Relaxed structures: P4/mbm V3B2(201) on I-42d CuBSe2(101)

2 cells of V3B2(201) on 3 of CuBSe2(101), with [11-2] along [1-3-1]; the film is strained by −3.6% and −4.5% in the plane and +1.7% along its normal. The learned potential PET-MAD placed the film on the substrate, for up to three pairs of terminations. DFT then relaxed up to 6 Å on each side of the interface, with the rest of the substrate held and the rest of the film rigid, and the same atoms of each slab alone.

The interface (72 B, 24 Cu, 48 Se and 72 V atoms), relaxed in r2SCAN+rVV10:
216
Lattice="7.91 5.4954 0 -7.91 5.4954 0 0 0 43.2" pbc="T T F"
Se -3.991 6.02 6.584
Se 1.282 6.02 6.584
Se 6.555 6.02 6.584
Se -1.547 3.812 7.282
Se 3.727 3.812 7.282
Se 1.09 9.307 7.282
B -2.347 1.992 7.467
B -4.984 7.487 7.467
B 0.29 7.487 7.467
B -2.644 5.412 8.002
B 2.629 5.412 8.002
B -0.008 10.907 8.002
Se 1.237 1.632 8.397
Se -1.399 7.128 8.397
Se 3.874 7.128 8.397
Cu -0.058 3.471 9.13
Cu -2.695 8.966 9.13
Cu 2.579 8.966 9.13
Se -3.705 5.069 9.756
Se 1.568 5.069 9.756
Se 6.841 5.069 9.756
Cu -5.27 6.785 10.289
Cu 0.004 6.785 10.289
Cu 5.277 6.785 10.289
Se -1.321 3.096 11.105
Se 3.953 3.096 11.105
Se 1.316 8.592 11.105
B -2.639 4.658 11.48
B 2.634 4.658 11.48
B -0.002 10.153 11.48
Se 1.075 0.86 12.048
Se -1.562 6.356 12.048
Se 3.712 6.356 12.048
B 0 2.55 12.627
B -2.637 8.046 12.627
B 2.637 8.046 12.627
Se -3.955 4.124 12.992
Se 1.318 4.124 12.992
Se -1.318 9.619 12.992
Cu -5.273 5.931 13.783
Cu 0 5.931 13.783
Cu 5.273 5.931 13.783
Se -1.075 2.125 14.362
Se -3.712 7.621 14.362
Se 1.562 7.621 14.362
Cu -2.637 3.815 14.94
Cu 2.637 3.815 14.94
Cu 0 9.311 14.94
Se -6.592 5.622 15.732
Se -1.318 5.622 15.732
Se 3.955 5.622 15.732
B 0 1.7 16.097
B -2.637 7.196 16.097
B 2.637 7.196 16.097
Se -4.198 3.39 16.675
Se 1.075 3.39 16.675
Se -1.562 8.886 16.675
B -5.273 5.08 17.253
B 0 5.08 17.253
B 5.273 5.08 17.253
Se -1.318 1.158 17.618
Se -3.955 6.654 17.618
Se 1.318 6.654 17.618
Cu -2.637 2.965 18.41
Cu 2.637 2.965 18.41
Cu 0 8.461 18.41
Se 4.187 4.68 18.947
Se -6.368 4.671 18.961
Se -1.061 4.662 19.016
Cu -0.051 0.82 19.578
Cu -2.632 6.333 19.567
Cu 2.526 6.294 19.634
Se 1.246 2.647 20.294
Se -1.312 8.137 20.337
Se 3.885 8.134 20.277
B 5.271 4.23 20.635
B -5.282 4.256 20.668
B 0.004 4.242 20.787
Se -4.203 5.911 21.298
Se 6.329 5.902 21.32
Se 1.095 5.895 21.497
B -2.669 2.189 21.735
B 2.56 2.113 21.759
B 0.025 7.674 21.875
Se 3.832 3.727 22.03
Se -1.423 3.764 22.242
Se 1.29 9.278 22.197
Cu 7.242 5.295 23.479
Cu 2.747 5.393 23.491
Se 1.596 1.669 23.608
Cu -4.124 5.468 23.591
Se 4.365 7.237 23.575
Se -0.903 7.634 23.76
Cu 5.018 3.546 23.991
Cu -0.818 2.306 24.081
Cu 2.559 8.734 24.122
B 3.454 4.524 25.314
B -0.491 0.656 25.414
B -4.392 4.738 25.418
B -0.477 6.218 25.414
V -6.558 5.142 25.481
V 5.297 5.734 25.521
V 1.317 5.085 25.618
V -2.586 5.883 25.571
V 3.022 6.745 25.728
V -4.833 6.907 25.677
V -0.912 9.485 25.673
V -0.889 4.128 25.789
V -3.141 3.11 26.124
V 0.79 7.775 26.148
B -1.331 1.925 26.189
V 0.804 2.303 26.155
B 2.617 8.968 26.201
B 2.61 3.47 26.325
V -3.152 8.574 26.337
B -1.333 7.423 26.397
B -2.341 4.672 27.432
B -6.283 6.23 27.4
B 5.586 4.676 27.454
B 1.61 6.223 27.458
V -4.483 5.059 27.594
V 3.427 5.067 27.614
V 7.387 5.834 27.596
V -0.527 5.825 27.657
V 1.171 4.072 27.921
V -2.786 6.803 27.945
V 5.127 6.819 27.856
V 1.171 9.578 27.864
V 2.893 2.316 28.239
V -1.067 3.071 28.2
V 2.889 7.824 28.186
V -1.054 8.583 28.249
B 0.762 1.926 28.369
B -3.196 3.462 28.359
B 4.726 3.478 28.439
B 0.769 7.44 28.384
B 3.686 6.226 29.533
B -0.267 10.182 29.537
B -0.273 4.678 29.555
B -4.233 6.212 29.553
V -2.401 5.057 29.701
V 5.512 5.076 29.706
V -6.353 5.831 29.687
V 1.56 5.837 29.704
V -0.696 1.327 30.003
V -4.654 4.075 30
V 3.261 4.082 30.019
V -0.691 6.821 30.026
V -2.94 2.317 30.308
V 1.016 3.084 30.321
V -2.94 7.809 30.336
V 1.018 8.587 30.313
B -1.115 3.463 30.476
B -5.071 7.432 30.483
B 2.842 7.433 30.468
B -1.11 8.968 30.482
B -2.148 6.214 31.649
B 5.761 6.214 31.649
B -6.101 4.684 31.651
B 1.808 4.684 31.651
V -0.328 5.065 31.808
V -4.28 5.834 31.808
V 3.629 5.834 31.808
V -0.328 10.56 31.808
V 1.385 1.327 32.106
V -2.57 4.076 32.107
V 5.34 4.076 32.107
V 1.385 6.822 32.106
V -0.86 2.319 32.408
V 3.096 3.084 32.41
V -0.86 7.815 32.408
V 3.096 8.58 32.41
B 0.964 3.469 32.572
B -2.991 7.43 32.572
B 4.919 7.43 32.572
B 0.964 8.964 32.572
B -0.069 0.72 33.727
B -4.023 4.682 33.727
B 3.887 4.683 33.727
B -0.069 6.216 33.727
V -6.156 5.074 33.903
V 1.754 5.074 33.903
V -2.201 5.825 33.903
V 5.709 5.825 33.903
V -0.474 4.074 34.226
V -4.429 6.824 34.226
V 3.481 6.824 34.226
V -0.474 9.569 34.226
V 1.235 2.311 34.475
V -2.719 3.091 34.476
V 1.235 7.807 34.475
V -2.719 8.586 34.476
B -0.922 1.925 34.663
B -4.877 3.479 34.664
B 3.033 3.479 34.664
B -0.922 7.42 34.663
V -0.085 0.372 35.904
B -1.915 4.693 35.912
B 5.995 4.693 35.912
V -4.04 5.031 35.905
V 3.87 5.031 35.905
V -0.085 5.868 35.904
B -5.87 6.208 35.914
B 2.04 6.208 35.914
V 1.606 4.058 36.39
V -2.35 6.845 36.391
V 5.56 6.845 36.391
V 1.606 9.553 36.39
V 3.326 2.366 36.503
V -0.629 3.041 36.502
V 3.326 7.861 36.503
V -0.629 8.536 36.502
B 1.177 1.938 36.712
B -2.777 3.469 36.715
B 1.177 7.434 36.712
B -2.777 8.964 36.715

The strained slab of P4/mbm V3B2(201) alone (48 B and 72 V atoms), relaxed in r2SCAN+rVV10:
120
Lattice="7.91 5.4954 0 -7.91 5.4954 0 0 0 25.6" pbc="T T F"
B -0.498 0.785 7.114
B -4.453 4.705 7.114
B 3.457 4.705 7.114
B -0.498 6.28 7.114
V -6.613 5.169 7.324
V 1.297 5.169 7.324
V -2.658 5.817 7.324
V 5.252 5.817 7.324
V -0.935 4.133 7.454
V -4.89 6.853 7.455
V 3.02 6.853 7.455
V -0.935 9.628 7.454
B -1.379 1.984 7.908
V 0.758 2.341 7.949
V -3.197 3.149 7.948
B 2.576 3.506 7.908
B -1.379 7.479 7.908
V 0.758 7.837 7.949
V -3.197 8.644 7.948
B 2.576 9.002 7.908
B -2.361 4.712 9.178
B 5.549 4.712 9.178
B -6.316 6.274 9.179
B 1.594 6.274 9.179
V -4.514 5.107 9.362
V 3.395 5.107 9.362
V -0.559 5.879 9.362
V 7.35 5.879 9.362
V 1.145 4.127 9.625
V -2.81 6.858 9.625
V 5.1 6.858 9.625
V 1.145 9.623 9.625
V 2.863 2.371 9.947
V -1.091 3.119 9.947
V 2.863 7.867 9.947
V -1.092 8.614 9.947
B 0.734 1.98 10.127
B -3.221 3.51 10.127
B 4.689 3.51 10.127
B 0.734 7.475 10.127
B -0.299 4.721 11.279
B -4.254 6.264 11.278
B 3.656 6.264 11.278
B -0.299 10.217 11.279
V -2.426 5.107 11.432
V 5.484 5.107 11.432
V -6.381 5.879 11.433
V 1.529 5.879 11.433
V -0.721 1.368 11.748
V -4.676 4.122 11.748
V 3.234 4.122 11.748
V -0.721 6.864 11.748
V -2.965 2.357 12.051
V 0.99 3.133 12.052
V -2.965 7.852 12.051
V 0.99 8.629 12.052
B 2.814 1.979 12.213
B -1.141 3.511 12.213
B 2.814 7.475 12.213
B -1.141 9.006 12.213
B -6.128 4.727 13.385
B 1.782 4.727 13.385
B -2.175 6.257 13.383
B 5.735 6.258 13.383
V -0.354 5.108 13.543
V -4.307 5.877 13.542
V 3.603 5.877 13.542
V -0.354 10.604 13.543
V 1.359 1.37 13.84
V -2.596 4.12 13.841
V 5.313 4.12 13.841
V 1.359 6.865 13.84
V -0.886 2.363 14.143
V 3.069 3.128 14.144
V -0.886 7.858 14.143
V 3.069 8.623 14.144
B 0.938 3.512 14.306
B -3.017 7.473 14.306
B 4.893 7.473 14.306
B 0.938 9.008 14.306
B -0.095 0.764 15.461
B -4.049 4.726 15.462
B 3.861 4.726 15.462
B -0.095 6.259 15.461
V -6.182 5.117 15.637
V 1.728 5.117 15.637
V -2.227 5.868 15.637
V 5.683 5.868 15.637
V -0.5 4.117 15.96
V -4.455 6.868 15.96
V 3.455 6.868 15.96
V -0.5 9.613 15.96
V 1.209 2.355 16.209
V -2.745 3.134 16.21
V 1.209 7.85 16.209
V -2.745 8.63 16.21
B -0.948 1.968 16.397
B -4.904 3.522 16.399
B 3.006 3.522 16.399
B -0.948 7.463 16.397
V -0.111 0.416 17.639
B -1.942 4.737 17.646
B 5.968 4.737 17.646
V -4.067 5.074 17.639
V 3.843 5.074 17.639
V -0.111 5.911 17.639
B -5.896 6.251 17.649
B 2.014 6.251 17.649
V 1.58 4.101 18.125
V -2.376 6.888 18.126
V 5.534 6.888 18.126
V 1.58 9.596 18.125
V 3.3 2.409 18.238
V -0.655 3.084 18.236
V 3.3 7.904 18.238
V -0.655 8.579 18.236
B 1.151 1.982 18.446
B -2.803 3.512 18.45
B 1.151 7.477 18.446
B -2.803 9.008 18.45

The interface (72 B, 24 Cu, 48 Se and 72 V atoms), relaxed in r2SCAN+rVV10:
216
Lattice="7.91 5.4954 0 -7.91 5.4954 0 0 0 43.2" pbc="T T F"
Se -3.314 2.655 6.669
Se 1.959 2.655 6.669
Se -0.678 8.151 6.669
Cu 0.083 1.523 6.939
Cu -2.554 7.018 6.939
Cu 2.72 7.018 6.939
Cu -5.023 3.924 7.721
Cu 0.25 3.924 7.721
Cu 5.524 3.924 7.721
Se -4.029 6.006 8.271
Se 1.244 6.006 8.271
Se 6.517 6.006 8.271
B -2.696 2.156 8.57
B 2.577 2.156 8.57
B -0.06 7.652 8.57
Se -1.565 3.82 9.199
Se 3.709 3.82 9.199
Se 1.072 9.315 9.199
B 0.003 0.025 9.768
B -2.634 5.52 9.768
B 2.639 5.52 9.768
Se 1.303 1.599 10.135
Se -1.333 7.095 10.135
Se 3.94 7.095 10.135
Cu -0.002 3.41 10.924
Cu -2.639 8.906 10.924
Cu 2.634 8.906 10.924
Se -3.711 5.089 11.499
Se 1.562 5.089 11.499
Se 6.835 5.089 11.499
Cu -5.273 6.781 12.074
Cu 0 6.781 12.074
Cu 5.273 6.781 12.074
Se -1.318 3.092 12.866
Se 3.955 3.092 12.866
Se 1.318 8.588 12.866
B -2.637 4.666 13.231
B 2.637 4.666 13.231
B 0 10.161 13.231
Se 1.075 0.86 13.809
Se -1.562 6.356 13.809
Se 3.712 6.356 13.809
B 0 2.55 14.387
B -2.637 8.046 14.387
B 2.637 8.046 14.387
Se -3.955 4.124 14.752
Se 1.318 4.124 14.752
Se -1.318 9.619 14.752
Cu -5.273 5.931 15.544
Cu 0 5.931 15.544
Cu 5.273 5.931 15.544
Se -1.075 2.125 16.122
Se -3.712 7.621 16.122
Se 1.562 7.621 16.122
Cu -2.637 3.815 16.701
Cu 2.637 3.815 16.701
Cu 0 9.311 16.701
Se -6.592 5.622 17.492
Se -1.318 5.622 17.492
Se 3.955 5.622 17.492
B 0 1.7 17.858
B -2.637 7.196 17.858
B 2.637 7.196 17.858
Se -4.198 3.39 18.436
Se 1.075 3.39 18.436
Se -1.562 8.886 18.436
B -5.264 5.092 18.967
B -0.006 5.069 18.997
B 5.253 5.078 18.999
Se -1.383 1.168 19.402
Se -3.939 6.666 19.375
Se 1.296 6.658 19.378
Cu 2.605 2.94 20.2
Cu -0.032 8.463 20.21
Cu -2.731 2.98 20.319
Se -6.382 4.724 20.619
Se -1.008 4.618 20.731
Se 4.15 4.694 20.698
Cu -2.489 6.351 21.242
Cu 2.584 6.384 21.328
Cu -0.222 0.772 21.426
Se 1.237 2.474 22.085
Se -1.328 8.205 22.197
B -5.34 4.362 22.346
Se 3.707 8.214 22.286
B 0.18 4.192 22.439
B 5.246 4.221 22.377
Se -4.082 5.897 22.918
Se 1.214 5.757 23.135
Se 5.927 5.997 23.233
B 2.654 1.949 23.577
Se 0.909 10.049 23.61
Se 3.788 3.681 23.722
Se -1.307 3.974 23.784
B -0.301 8.389 23.989
B 3.937 7.848 24.284
B -1.413 5.555 25.179
B 6.489 5.585 25.216
B 2.603 7.253 25.23
V 0.446 6.72 25.348
B -5.393 7.176 25.275
V 0.453 1.206 25.361
V 2.187 5.007 25.442
V -1.852 2.311 25.547
V -3.547 6.014 25.452
V 4.386 6.084 25.457
V -1.779 7.757 25.549
V -5.709 4.972 25.655
V -0.112 9.512 25.984
B 1.69 2.891 26.131
V 3.876 3.219 26.102
V -0.112 4.027 26.061
B 5.679 4.404 26.141
V -4.081 3.267 26.156
B -2.275 4.434 26.232
B 1.707 8.332 26.174
B -7.2 5.611 27.275
B 0.734 5.608 27.252
B -3.227 7.157 27.312
B 4.677 7.166 27.32
V -1.418 6.008 27.459
V 6.486 6.008 27.462
V -5.393 6.787 27.461
V 2.527 6.768 27.46
V 0.261 2.262 27.752
V -3.684 5.031 27.823
V 4.231 5.021 27.769
V 0.258 7.753 27.753
V -1.961 3.262 28.107
V 1.993 4.017 28.073
V -1.967 8.757 28.082
V 1.978 9.514 28.098
B -0.128 4.41 28.239
B -0.144 9.9 28.232
B -4.098 2.863 28.291
B 3.816 2.87 28.265
B -1.175 1.656 29.408
B -5.14 5.622 29.418
B 2.776 5.618 29.404
B -1.177 7.154 29.407
V 0.652 0.507 29.55
V 0.651 6.007 29.558
V -3.304 6.774 29.572
V 4.609 6.763 29.573
V 2.35 2.268 29.875
V -1.591 5.017 29.872
V 6.31 5.016 29.869
V 2.351 7.755 29.879
V 0.111 3.255 30.184
V -3.845 4.028 30.199
V 4.065 4.027 30.189
V 0.107 8.752 30.182
B -2.017 2.874 30.345
B -5.978 4.405 30.347
B 1.934 4.407 30.337
B -2.018 8.372 30.339
B 0.9 1.658 31.514
B -3.052 5.623 31.516
B 4.857 5.623 31.516
B 0.9 7.153 31.514
V -1.232 1.277 31.673
V -5.189 6.004 31.673
V 2.721 6.004 31.673
V -1.232 6.773 31.673
V 0.479 5.015 31.972
V -3.476 7.761 31.971
V 4.434 7.761 31.971
V 0.479 10.511 31.972
V 2.189 3.258 32.274
V -1.765 4.023 32.275
V 2.189 8.754 32.274
V -1.765 9.519 32.275
B 0.058 2.873 32.437
B -3.897 4.408 32.437
B 4.013 4.408 32.437
B 0.058 8.369 32.437
B -0.974 5.621 33.593
B 6.936 5.621 33.593
B -4.93 7.154 33.592
B 2.98 7.154 33.592
V 0.848 1.268 33.768
V -3.107 6.013 33.768
V 4.803 6.013 33.768
V 0.848 6.764 33.768
V -1.38 2.268 34.091
V -5.335 5.013 34.091
V 2.575 5.013 34.091
V -1.38 7.763 34.091
V -3.626 3.25 34.34
V 4.284 3.25 34.34
V 0.33 4.03 34.341
V 0.33 9.525 34.341
B 2.127 2.863 34.528
B -1.829 4.418 34.529
B 6.081 4.418 34.529
B 2.127 8.359 34.528
B -6.776 5.632 35.777
B 1.133 5.632 35.777
V -0.992 5.97 35.77
V 6.918 5.97 35.77
V -4.946 6.807 35.77
V 2.964 6.807 35.77
B -2.821 7.147 35.779
B 5.089 7.147 35.779
V 0.699 2.288 36.256
V -3.255 4.996 36.256
V 4.655 4.996 36.256
V 0.699 7.784 36.256
V -1.535 3.304 36.368
V -5.49 3.979 36.367
V 2.42 3.979 36.367
V -1.535 8.8 36.368
B -3.684 2.877 36.577
B 0.272 4.408 36.581
B -3.684 8.373 36.577
B 0.272 9.903 36.581
